Relaxed crystal structures

Hf3ZrN4 (Cmmm), relaxed in r2SCAN:
{"group": "Cmmm", "cell": {"a": 6.427, "b": 9.083, "c": 3.209}, "sites": [["Zr", "2a", 0, 0, 0], ["Hf", "2b", 0.5, 0, 0], ["Hf", "4f", 0.25, 0.25, 0.5], ["N", "4h", 0.2575, 0, 0.5], ["N", "4i", 0, 0.2537, 0]]}

Zr4AlN2 (P63/mmc), relaxed in revTPSS:
{"group": "P6_3/mmc", "cell": {"a": 3.254, "c": 24.848}, "sites": [["Zr", "4f", "1/3", "2/3", 0.657], ["Zr", "4f", "1/3", "2/3", 0.0548], ["Al", "2c", "1/3", "2/3", 0.25], ["N", "4e", 0, 0, 0.1058]]}
